Relaxed crystal structures

Cu3Ga2Al2 (P4/mmm), relaxed in r2SCAN:
{"group": "P4/mmm", "cell": {"a": 2.906, "c": 11.605}, "sites": [["Cu", "1a", 0, 0, 0], ["Al", "2h", 0.5, 0.5, 0.1303], ["Cu", "2g", 0, 0, 0.2624], ["Ga", "2h", 0.5, 0.5, 0.3933]]}

Ni2Cu4Ag4Al5 (I4/mmm), relaxed in r2SCAN:
{"group": "I4/mmm", "cell": {"a": 2.909, "c": 48.356}, "sites": [["Al", "2a", 0, 0, 0], ["Cu", "4e", 0, 0, 0.4689], ["Al", "4e", 0, 0, 0.063], ["Ni", "4e", 0, 0, 0.4089], ["Al", "4e", 0, 0, 0.1204], ["Cu", "4e", 0, 0, 0.3499], ["Ag", "4e", 0, 0, 0.1865], ["Ag", "4e", 0, 0, 0.2712]]}

Cu3Hg2Al2 (I4/mmm), relaxed in r2SCAN:
{"group": "I4/mmm", "cell": {"a": 2.9, "c": 26.259}, "sites": [["Cu", "2a", 0, 0, 0], ["Al", "4e", 0, 0, 0.4402], ["Cu", "4e", 0, 0, 0.1165], ["Hg", "4e", 0, 0, 0.3043]]}

NiCu2Ag3Al2 (P4/nmm), relaxed in r2SCAN:
{"group": "P4/nmm", "origin": 2, "cell": {"a": 2.927, "c": 26.227}, "sites": [["Cu", "2c", 0.25, 0.25, 0.0264], ["Al", "2c", 0.25, 0.25, 0.9193], ["Ni", "2c", 0.25, 0.25, 0.1335], ["Al", "2c", 0.25, 0.25, 0.8136], ["Cu", "2c", 0.25, 0.25, 0.2409], ["Ag", "2c", 0.25, 0.25, 0.6929], ["Ag", "2c", 0.25, 0.25, 0.3843], ["Ag", "2c", 0.25, 0.25, 0.5385]]}

NiCu2AgAuAl2 (P4/nmm), relaxed in r2SCAN:
{"group": "P4/nmm", "origin": 2, "cell": {"a": 2.944, "c": 21.984}, "sites": [["Cu", "2c", 0.25, 0.25, 0.0313], ["Al", "2c", 0.25, 0.25, 0.9045], ["Ni", "2c", 0.25, 0.25, 0.1584], ["Al", "2c", 0.25, 0.25, 0.7793], ["Cu", "2c", 0.25, 0.25, 0.2852], ["Au", "2c", 0.25, 0.25, 0.6383], ["Ag", "2c", 0.25, 0.25, 0.4542]]}

Ni3Cu6Ag2Au2Al6 (I4/mmm), relaxed in r2SCAN:
{"group": "I4/mmm", "cell": {"a": 2.945, "c": 57.817}, "sites": [["Ni", "2a", 0, 0, 0], ["Al", "4e", 0, 0, 0.4762], ["Cu", "4e", 0, 0, 0.0483], ["Cu", "4e", 0, 0, 0.4279], ["Al", "4e", 0, 0, 0.0965], ["Ni", "4e", 0, 0, 0.3796], ["Al", "4e", 0, 0, 0.1441], ["Cu", "4e", 0, 0, 0.3314], ["Au", "4e", 0, 0, 0.1977], ["Ag", "4e", 0, 0, 0.2673]]}

Co3Cu6Ag2Au2Al6 (I4/mmm), relaxed in r2SCAN:
{"group": "I4/mmm", "cell": {"a": 2.929, "c": 58.036}, "sites": [["Co", "2a", 0, 0, 0], ["Al", "4e", 0, 0, 0.4767], ["Cu", "4e", 0, 0, 0.0479], ["Cu", "4e", 0, 0, 0.428], ["Al", "4e", 0, 0, 0.0966], ["Co", "4e", 0, 0, 0.38], ["Al", "4e", 0, 0, 0.1432], ["Cu", "4e", 0, 0, 0.332], ["Au", "4e", 0, 0, 0.1972], ["Ag", "4e", 0, 0, 0.2675]]}

Ni3Cu6Ag2Au2Al6 (I4/mmm), relaxed in r2SCAN:
{"group": "I4/mmm", "cell": {"a": 2.927, "c": 58.583}, "sites": [["Ni", "2a", 0, 0, 0], ["Al", "4e", 0, 0, 0.4762], ["Cu", "4e", 0, 0, 0.0482], ["Cu", "4e", 0, 0, 0.4283], ["Cu", "4e", 0, 0, 0.0952], ["Al", "4e", 0, 0, 0.3802], ["Ni", "4e", 0, 0, 0.1437], ["Al", "4e", 0, 0, 0.3326], ["Au", "4e", 0, 0, 0.1966], ["Ag", "4e", 0, 0, 0.2673]]}

Ni3Cu6Ag2Au2Al6 (Cmmm), relaxed in r2SCAN:
{"group": "Cmmm", "cell": {"a": 3.978, "b": 63.522, "c": 3.983}, "sites": [["Ni", "2b", 0.5, 0, 0], ["Ni", "2d", 0, 0, 0.5], ["Al", "4i", 0, 0.0231, 0], ["Al", "4j", 0, 0.4769, 0.5], ["Ni", "4j", 0, 0.0464, 0.5], ["Ni", "4i", 0, 0.4537, 0], ["Al", "4i", 0, 0.069, 0], ["Al", "4j", 0, 0.4312, 0.5], ["Cu", "4j", 0, 0.0937, 0.5], ["Cu", "4i", 0, 0.4063, 0], ["Au", "4i", 0, 0.1213, 0], ["Al", "4j", 0, 0.378, 0.5], ["Cu", "4j", 0, 0.1491, 0.5], ["Cu", "4i", 0, 0.3509, 0], ["Al", "4i", 0, 0.1769, 0], ["Au", "4j", 0, 0.3231, 0.5], ["Cu", "4j", 0, 0.2043, 0.5], ["Cu", "4i", 0, 0.2959, 0], ["Ag", "4i", 0, 0.2332, 0], ["Ag", "4j", 0, 0.267, 0.5]]}

Cu2AuAl (I4/mmm), no spin, relaxed in r2SCAN:
{"group": "I4/mmm", "cell": {"a": 3.719, "c": 7.865}, "sites": [["Al", "2a", 0, 0, 0], ["Au", "2b", 0, 0, 0.5], ["Cu", "4d", 0, 0.5, 0.25]]}
